Relaxed structures from a DFT study of these cases:
- a 2-atom Al cluster on Cu(111)
- a single Al adatom on Cu(111)
- a 3-atom Al cluster on Cu(111)
- a 4-atom Al cluster on Cu(111)
- a 5-atom Al cluster on Cu(111)
- a 6-atom Al cluster on Cu(111)

They can include metastable forms and reference structures, such as a clean host or a free molecule. Learned potentials proposed many of the starting structures, and made any amorphous part.

A slab (AlCu64), relaxed in r2SCAN+rVV10 with the first 32 atoms held:
65
Lattice="10.0709 0 0 5.0354 8.7217 0 0 0 24.7" pbc="T T F"
Cu 1.259 0.727 2
Cu 3.777 0.727 2
Cu 6.294 0.727 2
Cu 8.812 0.727 2
Cu 2.518 2.907 2
Cu 5.035 2.907 2
Cu 7.553 2.907 2
Cu 10.071 2.907 2
Cu 3.777 5.088 2
Cu 6.294 5.088 2
Cu 8.812 5.088 2
Cu 11.33 5.088 2
Cu 5.035 7.268 2
Cu 7.553 7.268 2
Cu 10.071 7.268 2
Cu 12.589 7.268 2
Cu 2.518 1.454 4.056
Cu 5.035 1.454 4.056
Cu 7.553 1.454 4.056
Cu 10.071 1.454 4.056
Cu 3.777 3.634 4.056
Cu 6.294 3.634 4.056
Cu 8.812 3.634 4.056
Cu 11.33 3.634 4.056
Cu 5.035 5.814 4.056
Cu 7.553 5.814 4.056
Cu 10.071 5.814 4.056
Cu 12.589 5.814 4.056
Cu 6.294 7.995 4.056
Cu 8.812 7.995 4.056
Cu 11.33 7.995 4.056
Cu 13.848 7.995 4.056
Cu 2.523 0.007 6.07
Cu 7.559 0.003 6.085
Cu 1.264 2.183 6.076
Cu 3.783 2.183 6.076
Cu 6.303 2.187 6.089
Cu 8.814 2.187 6.089
Cu 2.523 4.365 6.076
Cu 5.036 4.361 6.07
Cu 7.558 4.366 6.081
Cu 10.081 4.361 6.07
Cu 3.786 6.545 6.089
Cu 6.301 6.543 6.081
Cu 8.816 6.543 6.082
Cu 11.331 6.545 6.089
Cu 5.042 8.72 6.089
Cu 10.075 8.72 6.089
Cu 1.263 0.738 8.106
Cu 3.783 0.739 8.107
Cu 6.302 0.728 8.108
Cu 8.815 0.729 8.108
Cu 2.522 2.909 8.102
Cu 5.033 2.904 8.107
Cu 7.558 2.916 8.14
Cu 10.083 2.904 8.106
Cu 3.772 5.087 8.107
Cu 6.266 5.071 8.101
Cu 8.85 5.071 8.102
Cu 11.343 5.087 8.107
Cu 5.045 7.268 8.139
Cu 7.558 7.308 8.103
Cu 10.072 7.268 8.14
Cu 12.594 7.274 8.108
Al 7.557 5.813 9.991

A slab (AlCu64), relaxed in r2SCAN+rVV10 with the first 32 atoms held:
65
Lattice="10.0709 0 0 5.0354 8.7217 0 0 0 24.7" pbc="T T F"
Cu 1.259 0.727 2
Cu 3.777 0.727 2
Cu 6.294 0.727 2
Cu 8.812 0.727 2
Cu 2.518 2.907 2
Cu 5.035 2.907 2
Cu 7.553 2.907 2
Cu 10.071 2.907 2
Cu 3.777 5.088 2
Cu 6.294 5.088 2
Cu 8.812 5.088 2
Cu 11.33 5.088 2
Cu 5.035 7.268 2
Cu 7.553 7.268 2
Cu 10.071 7.268 2
Cu 12.589 7.268 2
Cu 2.518 1.454 4.056
Cu 5.035 1.454 4.056
Cu 7.553 1.454 4.056
Cu 10.071 1.454 4.056
Cu 3.777 3.634 4.056
Cu 6.294 3.634 4.056
Cu 8.812 3.634 4.056
Cu 11.33 3.634 4.056
Cu 5.035 5.814 4.056
Cu 7.553 5.814 4.056
Cu 10.071 5.814 4.056
Cu 12.589 5.814 4.056
Cu 6.294 7.995 4.056
Cu 8.812 7.995 4.056
Cu 11.33 7.995 4.056
Cu 13.848 7.995 4.056
Cu 0.013 0.011 6.084
Cu 2.532 0.007 6.088
Cu 5.053 0.007 6.088
Cu 7.572 0.01 6.084
Cu 1.273 2.19 6.087
Cu 3.792 2.191 6.088
Cu 6.312 2.19 6.087
Cu 8.828 2.186 6.089
Cu 2.53 4.37 6.084
Cu 5.054 4.37 6.084
Cu 7.567 4.37 6.089
Cu 10.088 4.37 6.089
Cu 3.792 6.549 6.076
Cu 6.311 6.546 6.084
Cu 8.828 6.547 6.087
Cu 11.344 6.546 6.084
Cu 1.281 0.743 8.115
Cu 3.794 0.736 8.114
Cu 6.306 0.742 8.115
Cu 8.829 0.729 8.138
Cu 2.531 2.907 8.115
Cu 5.055 2.908 8.115
Cu 7.572 2.917 8.114
Cu 10.085 2.917 8.113
Cu 3.793 5.056 8.108
Cu 6.305 5.1 8.138
Cu 8.829 5.094 8.113
Cu 11.352 5.099 8.138
Cu 5.088 7.297 8.106
Cu 7.579 7.278 8.115
Cu 10.079 7.278 8.115
Cu 12.57 7.297 8.107
Al 3.797 6.552 9.998

A slab (AlCu64), relaxed in RPBE with the first 32 atoms held:
65
Lattice="10.3891 0 0 5.1946 8.9972 0 0 0 25.4805" pbc="T T F"
Cu 1.299 0.75 2.063
Cu 3.896 0.75 2.063
Cu 6.493 0.75 2.063
Cu 9.091 0.75 2.063
Cu 2.598 2.999 2.063
Cu 5.194 2.999 2.063
Cu 7.792 2.999 2.063
Cu 10.389 2.999 2.063
Cu 3.896 5.249 2.063
Cu 6.493 5.249 2.063
Cu 9.091 5.249 2.063
Cu 11.688 5.249 2.063
Cu 5.194 7.498 2.063
Cu 7.792 7.498 2.063
Cu 10.389 7.498 2.063
Cu 12.987 7.498 2.063
Cu 2.598 1.5 4.184
Cu 5.194 1.5 4.184
Cu 7.792 1.5 4.184
Cu 10.389 1.5 4.184
Cu 3.896 3.749 4.184
Cu 6.493 3.749 4.184
Cu 9.091 3.749 4.184
Cu 11.688 3.749 4.184
Cu 5.194 5.998 4.184
Cu 7.792 5.998 4.184
Cu 10.389 5.998 4.184
Cu 12.987 5.998 4.184
Cu 6.493 8.248 4.184
Cu 9.091 8.248 4.184
Cu 11.688 8.248 4.184
Cu 14.286 8.248 4.184
Cu 2.603 0.008 6.256
Cu 7.798 0.003 6.271
Cu 1.303 2.252 6.262
Cu 3.902 2.252 6.262
Cu 6.502 2.256 6.276
Cu 9.093 2.256 6.275
Cu 2.603 4.503 6.262
Cu 5.195 4.499 6.255
Cu 7.797 4.504 6.268
Cu 10.399 4.499 6.255
Cu 6.5 6.75 6.268
Cu 3.906 6.752 6.275
Cu 9.094 6.75 6.268
Cu 11.689 6.752 6.275
Cu 5.202 8.996 6.275
Cu 10.393 8.996 6.275
Cu 6.464 5.232 8.349
Cu 9.13 5.232 8.349
Cu 1.303 0.762 8.354
Cu 3.902 0.762 8.355
Cu 6.501 0.751 8.357
Cu 9.094 0.752 8.357
Cu 2.602 3.001 8.35
Cu 5.192 2.996 8.355
Cu 7.797 3.008 8.389
Cu 10.402 2.996 8.354
Cu 3.892 5.247 8.355
Cu 11.702 5.247 8.355
Cu 5.205 7.498 8.389
Cu 7.797 7.539 8.351
Cu 10.39 7.498 8.389
Cu 12.992 7.503 8.356
Al 7.796 5.997 10.299

A slab (AlCu64), relaxed in PBEsol with the first 32 atoms held:
65
Lattice="10.08 0 0 5.04 8.7295 0 0 0 24.7222" pbc="T T F"
Cu 1.26 0.728 2.002
Cu 3.78 0.728 2.002
Cu 6.3 0.728 2.002
Cu 8.82 0.728 2.002
Cu 2.52 2.91 2.002
Cu 5.04 2.91 2.002
Cu 7.56 2.91 2.002
Cu 10.08 2.91 2.002
Cu 3.78 5.093 2.002
Cu 6.3 5.093 2.002
Cu 8.82 5.093 2.002
Cu 11.34 5.093 2.002
Cu 5.04 7.275 2.002
Cu 7.56 7.275 2.002
Cu 10.08 7.275 2.002
Cu 12.6 7.275 2.002
Cu 2.52 1.455 4.06
Cu 5.04 1.455 4.06
Cu 7.56 1.455 4.06
Cu 10.08 1.455 4.06
Cu 3.78 3.637 4.06
Cu 6.3 3.637 4.06
Cu 8.82 3.637 4.06
Cu 11.34 3.637 4.06
Cu 5.04 5.819 4.06
Cu 7.56 5.819 4.06
Cu 10.08 5.819 4.06
Cu 12.6 5.819 4.06
Cu 6.3 8.002 4.06
Cu 8.82 8.002 4.06
Cu 11.34 8.002 4.06
Cu 13.861 8.002 4.06
Cu 2.526 0.007 6.075
Cu 7.565 0.003 6.09
Cu 1.265 2.185 6.081
Cu 3.786 2.185 6.081
Cu 6.308 2.188 6.094
Cu 8.822 2.189 6.094
Cu 2.525 4.369 6.081
Cu 5.04 4.365 6.075
Cu 7.565 4.37 6.086
Cu 10.09 4.365 6.075
Cu 6.307 6.549 6.086
Cu 8.824 6.549 6.087
Cu 3.789 6.551 6.094
Cu 11.341 6.551 6.094
Cu 5.047 8.728 6.094
Cu 10.084 8.728 6.094
Cu 1.264 0.739 8.113
Cu 3.786 0.739 8.113
Cu 6.307 0.729 8.115
Cu 8.823 0.729 8.115
Cu 2.525 2.912 8.108
Cu 5.037 2.907 8.113
Cu 7.565 2.918 8.146
Cu 10.092 2.907 8.113
Cu 3.776 5.091 8.113
Cu 6.271 5.076 8.107
Cu 8.858 5.076 8.108
Cu 11.353 5.091 8.113
Cu 5.05 7.275 8.146
Cu 7.565 7.315 8.109
Cu 10.081 7.275 8.146
Cu 12.605 7.28 8.114
Al 7.564 5.818 9.999

A slab (Al2Cu64), relaxed in r2SCAN+rVV10 with the first 32 atoms held:
66
Lattice="10.0709 0 0 5.0354 8.7217 0 0 0 24.7" pbc="T T F"
Cu 1.259 0.727 2
Cu 3.777 0.727 2
Cu 6.294 0.727 2
Cu 8.812 0.727 2
Cu 2.518 2.907 2
Cu 5.035 2.907 2
Cu 7.553 2.907 2
Cu 10.071 2.907 2
Cu 3.777 5.088 2
Cu 6.294 5.088 2
Cu 8.812 5.088 2
Cu 11.33 5.088 2
Cu 5.035 7.268 2
Cu 7.553 7.268 2
Cu 10.071 7.268 2
Cu 12.589 7.268 2
Cu 2.518 1.454 4.056
Cu 5.035 1.454 4.056
Cu 7.553 1.454 4.056
Cu 10.071 1.454 4.056
Cu 3.777 3.634 4.056
Cu 6.294 3.634 4.056
Cu 8.812 3.634 4.056
Cu 11.33 3.634 4.056
Cu 5.035 5.814 4.056
Cu 7.553 5.814 4.056
Cu 10.071 5.814 4.056
Cu 12.589 5.814 4.056
Cu 6.294 7.995 4.056
Cu 8.812 7.995 4.056
Cu 11.33 7.995 4.056
Cu 13.848 7.995 4.056
Cu 0.012 0.001 6.091
Cu 2.539 0.014 6.099
Cu 5.048 0.006 6.112
Cu 7.564 0.009 6.085
Cu 1.272 2.187 6.081
Cu 3.793 2.187 6.083
Cu 6.308 2.184 6.086
Cu 8.826 2.188 6.083
Cu 2.533 4.369 6.091
Cu 5.054 4.358 6.068
Cu 7.561 4.369 6.091
Cu 10.084 4.367 6.081
Cu 6.305 6.546 6.097
Cu 8.836 6.551 6.099
Cu 11.344 6.551 6.083
Cu 13.855 6.558 6.068
Cu 1.269 0.729 8.113
Cu 6.314 0.738 8.127
Cu 8.83 0.743 8.116
Cu 2.509 2.896 8.125
Cu 5.082 2.891 8.128
Cu 7.577 2.913 8.116
Cu 10.08 2.912 8.114
Cu 3.83 5.118 8.071
Cu 6.311 5.087 8.14
Cu 8.82 5.093 8.113
Cu 11.317 5.084 8.125
Cu 5.044 7.281 8.14
Cu 7.569 7.276 8.113
Cu 12.598 7.316 8.127
Cu 3.79 0.744 8.162
Cu 10.093 7.269 8.162
Al 3.846 3.604 10.054
Al 12.6 5.89 10.054

A slab (Al2Cu64), relaxed in r2SCAN+rVV10 with the first 32 atoms held:
66
Lattice="10.0709 0 0 5.0354 8.7217 0 0 0 24.7" pbc="T T F"
Cu 1.259 0.727 2
Cu 3.777 0.727 2
Cu 6.294 0.727 2
Cu 8.812 0.727 2
Cu 2.518 2.907 2
Cu 5.035 2.907 2
Cu 7.553 2.907 2
Cu 10.071 2.907 2
Cu 3.777 5.088 2
Cu 6.294 5.088 2
Cu 8.812 5.088 2
Cu 11.33 5.088 2
Cu 5.035 7.268 2
Cu 7.553 7.268 2
Cu 10.071 7.268 2
Cu 12.589 7.268 2
Cu 2.518 1.454 4.056
Cu 5.035 1.454 4.056
Cu 7.553 1.454 4.056
Cu 10.071 1.454 4.056
Cu 3.777 3.634 4.056
Cu 6.294 3.634 4.056
Cu 8.812 3.634 4.056
Cu 11.33 3.634 4.056
Cu 5.035 5.814 4.056
Cu 7.553 5.814 4.056
Cu 10.071 5.814 4.056
Cu 12.589 5.814 4.056
Cu 6.294 7.995 4.056
Cu 8.812 7.995 4.056
Cu 11.33 7.995 4.056
Cu 13.848 7.995 4.056
Cu 5.037 0.001 6.092
Cu 7.557 0.004 6.091
Cu 10.061 0.001 6.067
Cu 3.776 2.177 6.1
Cu 6.302 2.184 6.099
Cu 8.816 2.185 6.087
Cu 11.328 2.201 6.062
Cu 2.522 4.358 6.096
Cu 5.039 4.364 6.091
Cu 7.56 4.361 6.101
Cu 10.076 4.369 6.088
Cu 3.788 6.55 6.097
Cu 6.301 6.549 6.096
Cu 8.821 6.544 6.086
Cu 11.332 6.548 6.096
Cu 7.572 8.714 6.05
Cu 1.268 0.737 7.992
Cu 6.301 0.731 8.119
Cu 8.791 0.733 8.143
Cu 5.038 2.914 8.117
Cu 10.061 2.949 8.135
Cu 3.786 5.094 8.112
Cu 6.297 5.091 8.12
Cu 8.821 5.092 8.124
Cu 11.343 5.097 8.118
Cu 7.585 7.236 8.133
Cu 10.082 7.272 8.147
Cu 12.601 7.272 8.117
Cu 3.808 0.725 8.155
Cu 2.512 2.902 8.161
Cu 7.559 2.912 8.152
Cu 5.057 7.29 8.164
Al 10.204 1.442 10.035
Al 7.395 8.719 10.038

A slab (Al2Cu64), relaxed in RPBE with the first 32 atoms held:
66
Lattice="10.3891 0 0 5.1946 8.9972 0 0 0 25.4805" pbc="T T F"
Cu 1.299 0.75 2.063
Cu 3.896 0.75 2.063
Cu 6.493 0.75 2.063
Cu 9.091 0.75 2.063
Cu 2.598 2.999 2.063
Cu 5.194 2.999 2.063
Cu 7.792 2.999 2.063
Cu 10.389 2.999 2.063
Cu 3.896 5.249 2.063
Cu 6.493 5.249 2.063
Cu 9.091 5.249 2.063
Cu 11.688 5.249 2.063
Cu 5.194 7.498 2.063
Cu 7.792 7.498 2.063
Cu 10.389 7.498 2.063
Cu 12.987 7.498 2.063
Cu 2.598 1.5 4.184
Cu 5.194 1.5 4.184
Cu 7.792 1.5 4.184
Cu 10.389 1.5 4.184
Cu 3.896 3.749 4.184
Cu 6.493 3.749 4.184
Cu 9.091 3.749 4.184
Cu 11.688 3.749 4.184
Cu 5.194 5.998 4.184
Cu 7.792 5.998 4.184
Cu 10.389 5.998 4.184
Cu 12.987 5.998 4.184
Cu 6.493 8.248 4.184
Cu 9.091 8.248 4.184
Cu 11.688 8.248 4.184
Cu 14.286 8.248 4.184
Cu 2.597 0.004 6.283
Cu 3.891 2.247 6.273
Cu 6.483 2.243 6.274
Cu 9.084 2.246 6.267
Cu 11.683 2.247 6.269
Cu 5.192 4.483 6.254
Cu 7.778 4.497 6.276
Cu 10.384 4.496 6.269
Cu 12.981 4.496 6.277
Cu 6.482 6.742 6.282
Cu 9.093 6.747 6.283
Cu 11.683 6.746 6.273
Cu 14.27 6.754 6.253
Cu 10.379 8.992 6.296
Cu 12.976 8.992 6.274
Cu 15.575 8.987 6.276
Cu 3.929 5.268 8.312
Cu 1.286 0.74 8.359
Cu 6.49 0.748 8.371
Cu 3.886 0.754 8.408
Cu 9.085 0.754 8.36
Cu 2.567 2.978 8.383
Cu 5.217 2.971 8.391
Cu 7.793 2.993 8.36
Cu 10.376 2.992 8.359
Cu 6.486 5.235 8.387
Cu 9.076 5.243 8.359
Cu 11.654 5.233 8.383
Cu 5.179 7.498 8.387
Cu 7.785 7.494 8.358
Cu 10.388 7.488 8.407
Cu 12.972 7.532 8.39
Al 3.938 3.732 10.348
Al 12.992 6.045 10.348

A slab (Al2Cu64), relaxed in PBEsol with the first 32 atoms held:
66
Lattice="10.08 0 0 5.04 8.7295 0 0 0 24.7222" pbc="T T F"
Cu 1.26 0.728 2.002
Cu 3.78 0.728 2.002
Cu 6.3 0.728 2.002
Cu 8.82 0.728 2.002
Cu 2.52 2.91 2.002
Cu 5.04 2.91 2.002
Cu 7.56 2.91 2.002
Cu 10.08 2.91 2.002
Cu 3.78 5.093 2.002
Cu 6.3 5.093 2.002
Cu 8.82 5.093 2.002
Cu 11.34 5.093 2.002
Cu 5.04 7.275 2.002
Cu 7.56 7.275 2.002
Cu 10.08 7.275 2.002
Cu 12.6 7.275 2.002
Cu 2.52 1.455 4.06
Cu 5.04 1.455 4.06
Cu 7.56 1.455 4.06
Cu 10.08 1.455 4.06
Cu 3.78 3.637 4.06
Cu 6.3 3.637 4.06
Cu 8.82 3.637 4.06
Cu 11.34 3.637 4.06
Cu 5.04 5.819 4.06
Cu 7.56 5.819 4.06
Cu 10.08 5.819 4.06
Cu 12.6 5.819 4.06
Cu 6.3 8.002 4.06
Cu 8.82 8.002 4.06
Cu 11.34 8.002 4.06
Cu 13.861 8.002 4.06
Cu 0.012 0.001 6.096
Cu 2.541 0.014 6.104
Cu 5.052 0.006 6.117
Cu 7.571 0.009 6.09
Cu 1.273 2.189 6.086
Cu 3.796 2.189 6.088
Cu 6.314 2.186 6.09
Cu 8.834 2.19 6.088
Cu 2.535 4.373 6.096
Cu 5.059 4.362 6.073
Cu 7.568 4.373 6.096
Cu 10.093 4.371 6.086
Cu 6.31 6.552 6.102
Cu 8.844 6.557 6.103
Cu 11.355 6.556 6.088
Cu 13.867 6.563 6.073
Cu 1.27 0.73 8.12
Cu 6.32 0.738 8.133
Cu 8.838 0.744 8.122
Cu 2.511 2.899 8.131
Cu 5.087 2.893 8.134
Cu 7.584 2.916 8.122
Cu 10.089 2.914 8.12
Cu 3.834 5.122 8.077
Cu 6.316 5.091 8.146
Cu 8.828 5.098 8.12
Cu 11.327 5.088 8.131
Cu 5.048 7.288 8.146
Cu 7.576 7.283 8.119
Cu 12.61 7.322 8.133
Cu 3.793 0.745 8.168
Cu 10.102 7.276 8.168
Al 3.849 3.608 10.062
Al 12.611 5.895 10.062

A slab (Al3Cu64), relaxed in r2SCAN+rVV10 with the first 32 atoms held:
67
Lattice="10.0709 0 0 5.0354 8.7217 0 0 0 24.7" pbc="T T F"
Cu 1.259 0.727 2
Cu 3.777 0.727 2
Cu 6.294 0.727 2
Cu 8.812 0.727 2
Cu 2.518 2.907 2
Cu 5.035 2.907 2
Cu 7.553 2.907 2
Cu 10.071 2.907 2
Cu 3.777 5.088 2
Cu 6.294 5.088 2
Cu 8.812 5.088 2
Cu 11.33 5.088 2
Cu 5.035 7.268 2
Cu 7.553 7.268 2
Cu 10.071 7.268 2
Cu 12.589 7.268 2
Cu 2.518 1.454 4.056
Cu 5.035 1.454 4.056
Cu 7.553 1.454 4.056
Cu 10.071 1.454 4.056
Cu 3.777 3.634 4.056
Cu 6.294 3.634 4.056
Cu 8.812 3.634 4.056
Cu 11.33 3.634 4.056
Cu 5.035 5.814 4.056
Cu 7.553 5.814 4.056
Cu 10.071 5.814 4.056
Cu 12.589 5.814 4.056
Cu 6.294 7.995 4.056
Cu 8.812 7.995 4.056
Cu 11.33 7.995 4.056
Cu 13.848 7.995 4.056
Cu 0.005 0.003 6.089
Cu 5.039 0.002 6.103
Cu 3.775 2.18 6.111
Cu 6.304 2.18 6.11
Cu 8.818 2.189 6.077
Cu 11.332 2.189 6.077
Cu 2.522 4.364 6.104
Cu 5.04 4.37 6.11
Cu 7.558 4.364 6.104
Cu 10.075 4.367 6.087
Cu 6.305 6.543 6.077
Cu 8.819 6.541 6.086
Cu 11.331 6.542 6.086
Cu 13.846 6.543 6.077
Cu 7.561 8.719 6.077
Cu 12.589 8.72 6.077
Cu 6.297 0.722 8.15
Cu 1.301 0.751 8.098
Cu 8.784 0.751 8.097
Cu 5.043 2.911 8.127
Cu 10.077 2.958 8.13
Cu 8.824 5.094 8.13
Cu 11.332 5.094 8.128
Cu 5.043 7.232 8.097
Cu 7.601 7.248 8.13
Cu 12.555 7.249 8.128
Cu 10.078 7.267 8.128
Cu 3.788 0.722 8.151
Cu 2.52 2.92 8.151
Cu 7.566 2.92 8.151
Cu 3.774 5.092 8.15
Cu 6.311 5.092 8.151
Al 10.078 1.557 10.072
Al 6.389 7.95 10.072
Al 13.769 7.948 10.071

A slab (Al3Cu64), relaxed in r2SCAN+rVV10 with the first 32 atoms held:
67
Lattice="10.0709 0 0 5.0354 8.7217 0 0 0 24.7" pbc="T T F"
Cu 1.259 0.727 2
Cu 3.777 0.727 2
Cu 6.294 0.727 2
Cu 8.812 0.727 2
Cu 2.518 2.907 2
Cu 5.035 2.907 2
Cu 7.553 2.907 2
Cu 10.071 2.907 2
Cu 3.777 5.088 2
Cu 6.294 5.088 2
Cu 8.812 5.088 2
Cu 11.33 5.088 2
Cu 5.035 7.268 2
Cu 7.553 7.268 2
Cu 10.071 7.268 2
Cu 12.589 7.268 2
Cu 2.518 1.454 4.056
Cu 5.035 1.454 4.056
Cu 7.553 1.454 4.056
Cu 10.071 1.454 4.056
Cu 3.777 3.634 4.056
Cu 6.294 3.634 4.056
Cu 8.812 3.634 4.056
Cu 11.33 3.634 4.056
Cu 5.035 5.814 4.056
Cu 7.553 5.814 4.056
Cu 10.071 5.814 4.056
Cu 12.589 5.814 4.056
Cu 6.294 7.995 4.056
Cu 8.812 7.995 4.056
Cu 11.33 7.995 4.056
Cu 13.848 7.995 4.056
Cu 0.004 0.006 6.107
Cu 1.265 2.18 6.095
Cu 3.777 2.186 6.065
Cu 6.302 2.185 6.066
Cu 8.814 2.18 6.096
Cu 2.526 4.364 6.096
Cu 5.04 4.371 6.084
Cu 7.554 4.363 6.096
Cu 10.076 4.364 6.101
Cu 3.778 6.543 6.107
Cu 6.301 6.542 6.107
Cu 8.815 6.547 6.095
Cu 11.337 6.547 6.095
Cu 7.551 8.72 6.082
Cu 10.076 8.72 6.065
Cu 12.599 8.721 6.083
Cu 3.752 0.712 8.094
Cu 6.333 0.712 8.098
Cu 2.484 2.936 8.127
Cu 5.041 2.949 8.098
Cu 7.6 2.935 8.131
Cu 10.078 2.914 8.132
Cu 8.822 5.09 8.132
Cu 11.335 5.09 8.133
Cu 10.079 7.224 8.127
Cu 5.043 7.272 8.122
Cu 1.263 0.738 8.151
Cu 8.823 0.738 8.15
Cu 3.776 5.093 8.15
Cu 6.309 5.092 8.15
Cu 7.565 7.266 8.15
Cu 12.592 7.266 8.151
Al 3.689 2.23 10.069
Al 6.385 2.235 10.071
Al 10.075 8.62 10.07

A slab (Al3Cu64), relaxed in RPBE with the first 32 atoms held:
67
Lattice="10.3891 0 0 5.1946 8.9972 0 0 0 25.4805" pbc="T T F"
Cu 1.299 0.75 2.063
Cu 3.896 0.75 2.063
Cu 6.493 0.75 2.063
Cu 9.091 0.75 2.063
Cu 2.598 2.999 2.063
Cu 5.194 2.999 2.063
Cu 7.792 2.999 2.063
Cu 10.389 2.999 2.063
Cu 3.896 5.249 2.063
Cu 6.493 5.249 2.063
Cu 9.091 5.249 2.063
Cu 11.688 5.249 2.063
Cu 5.194 7.498 2.063
Cu 7.792 7.498 2.063
Cu 10.389 7.498 2.063
Cu 12.987 7.498 2.063
Cu 2.598 1.5 4.184
Cu 5.194 1.5 4.184
Cu 7.792 1.5 4.184
Cu 10.389 1.5 4.184
Cu 3.896 3.749 4.184
Cu 6.493 3.749 4.184
Cu 9.091 3.749 4.184
Cu 11.688 3.749 4.184
Cu 5.194 5.998 4.184
Cu 7.792 5.998 4.184
Cu 10.389 5.998 4.184
Cu 12.987 5.998 4.184
Cu 6.493 8.248 4.184
Cu 9.091 8.248 4.184
Cu 11.688 8.248 4.184
Cu 14.286 8.248 4.184
Cu -0.001 0 6.275
Cu 5.194 0 6.286
Cu 3.89 2.246 6.293
Cu 6.497 2.246 6.293
Cu 9.093 2.255 6.264
Cu 11.684 2.255 6.264
Cu 2.597 4.498 6.286
Cu 5.194 4.504 6.293
Cu 7.791 4.498 6.286
Cu 10.389 4.5 6.272
Cu 6.5 6.747 6.263
Cu 9.091 6.747 6.272
Cu 11.686 6.747 6.272
Cu 14.278 6.747 6.264
Cu 7.795 8.991 6.263
Cu 12.982 8.991 6.264
Cu 1.336 0.772 8.342
Cu 9.051 0.772 8.342
Cu 5.194 7.453 8.342
Cu 3.901 0.741 8.396
Cu 6.487 0.741 8.396
Cu 2.592 3.008 8.396
Cu 5.194 2.999 8.368
Cu 7.796 3.008 8.396
Cu 10.389 3.045 8.391
Cu 3.885 5.248 8.396
Cu 6.503 5.248 8.396
Cu 9.095 5.251 8.371
Cu 11.683 5.251 8.372
Cu 7.831 7.474 8.391
Cu 10.389 7.492 8.372
Cu 12.946 7.475 8.392
Al 10.388 1.578 10.359
Al 6.562 8.208 10.359
Al 14.216 8.207 10.359

A slab (Al3Cu64), relaxed in PBEsol with the first 32 atoms held:
67
Lattice="10.08 0 0 5.04 8.7295 0 0 0 24.7222" pbc="T T F"
Cu 1.26 0.728 2.002
Cu 3.78 0.728 2.002
Cu 6.3 0.728 2.002
Cu 8.82 0.728 2.002
Cu 2.52 2.91 2.002
Cu 5.04 2.91 2.002
Cu 7.56 2.91 2.002
Cu 10.08 2.91 2.002
Cu 3.78 5.093 2.002
Cu 6.3 5.093 2.002
Cu 8.82 5.093 2.002
Cu 11.34 5.093 2.002
Cu 5.04 7.275 2.002
Cu 7.56 7.275 2.002
Cu 10.08 7.275 2.002
Cu 12.6 7.275 2.002
Cu 2.52 1.455 4.06
Cu 5.04 1.455 4.06
Cu 7.56 1.455 4.06
Cu 10.08 1.455 4.06
Cu 3.78 3.637 4.06
Cu 6.3 3.637 4.06
Cu 8.82 3.637 4.06
Cu 11.34 3.637 4.06
Cu 5.04 5.819 4.06
Cu 7.56 5.819 4.06
Cu 10.08 5.819 4.06
Cu 12.6 5.819 4.06
Cu 6.3 8.002 4.06
Cu 8.82 8.002 4.06
Cu 11.34 8.002 4.06
Cu 13.861 8.002 4.06
Cu 0 0 6.093
Cu 5.04 0 6.107
Cu 3.775 2.179 6.114
Cu 6.305 2.179 6.113
Cu 8.821 2.189 6.081
Cu 11.338 2.189 6.081
Cu 2.52 4.365 6.108
Cu 5.04 4.37 6.114
Cu 7.56 4.365 6.107
Cu 10.08 4.369 6.09
Cu 6.306 6.545 6.08
Cu 8.824 6.545 6.089
Cu 11.336 6.545 6.09
Cu 13.854 6.545 6.081
Cu 7.565 8.725 6.08
Cu 12.595 8.725 6.081
Cu 1.295 0.748 8.101
Cu 8.785 0.748 8.102
Cu 5.04 2.91 8.13
Cu 10.08 2.958 8.13
Cu 8.824 5.095 8.134
Cu 11.336 5.095 8.135
Cu 5.04 7.234 8.102
Cu 7.602 7.25 8.129
Cu 10.08 7.27 8.134
Cu 12.558 7.251 8.13
Cu 3.784 0.719 8.156
Cu 6.296 0.719 8.156
Cu 2.515 2.917 8.157
Cu 7.565 2.917 8.156
Cu 3.771 5.093 8.157
Cu 6.309 5.093 8.156
Al 10.08 1.565 10.073
Al 6.396 7.948 10.073
Al 13.766 7.947 10.073

A slab (Al4Cu64), relaxed in r2SCAN+rVV10 with the first 32 atoms held:
68
Lattice="10.0709 0 0 5.0354 8.7217 0 0 0 24.7" pbc="T T F"
Cu 1.259 0.727 2
Cu 3.777 0.727 2
Cu 6.294 0.727 2
Cu 8.812 0.727 2
Cu 2.518 2.907 2
Cu 5.035 2.907 2
Cu 7.553 2.907 2
Cu 10.071 2.907 2
Cu 3.777 5.088 2
Cu 6.294 5.088 2
Cu 8.812 5.088 2
Cu 11.33 5.088 2
Cu 5.035 7.268 2
Cu 7.553 7.268 2
Cu 10.071 7.268 2
Cu 12.589 7.268 2
Cu 2.518 1.454 4.056
Cu 5.035 1.454 4.056
Cu 7.553 1.454 4.056
Cu 10.071 1.454 4.056
Cu 3.777 3.634 4.056
Cu 6.294 3.634 4.056
Cu 8.812 3.634 4.056
Cu 11.33 3.634 4.056
Cu 5.035 5.814 4.056
Cu 7.553 5.814 4.056
Cu 10.071 5.814 4.056
Cu 12.589 5.814 4.056
Cu 6.294 7.995 4.056
Cu 8.812 7.995 4.056
Cu 11.33 7.995 4.056
Cu 13.848 7.995 4.056
Cu 5.034 -0.001 6.087
Cu 7.559 0.005 6.087
Cu 10.069 -0.001 6.096
Cu 1.269 2.181 6.102
Cu 3.776 2.18 6.087
Cu 6.278 2.171 6.068
Cu 8.821 2.179 6.082
Cu 5.043 4.364 6.087
Cu 7.556 4.37 6.083
Cu 10.07 4.36 6.085
Cu 12.584 4.36 6.13
Cu 3.775 6.541 6.109
Cu 6.292 6.539 6.097
Cu 11.326 6.538 6.13
Cu 8.818 6.55 6.101
Cu 7.55 8.72 6.085
Cu 1.261 0.72 8.129
Cu 3.736 0.704 8.132
Cu 6.299 0.682 8.126
Cu 5 2.934 8.127
Cu 7.529 2.893 8.056
Cu 10.105 2.901 8.137
Cu 8.823 5.122 8.136
Cu 5.041 7.272 8.139
Cu 7.548 7.275 8.129
Cu 8.846 0.71 8.155
Cu 2.522 2.896 8.169
Cu 3.786 5.098 8.161
Cu 6.298 5.126 8.156
Cu 11.32 5.082 8.187
Cu 10.063 7.278 8.168
Cu 12.602 7.27 8.161
Al 4.926 1.391 10.091
Al 8.915 3.696 10.095
Al 7.6 1.33 10.154
Al 6.209 3.736 10.156
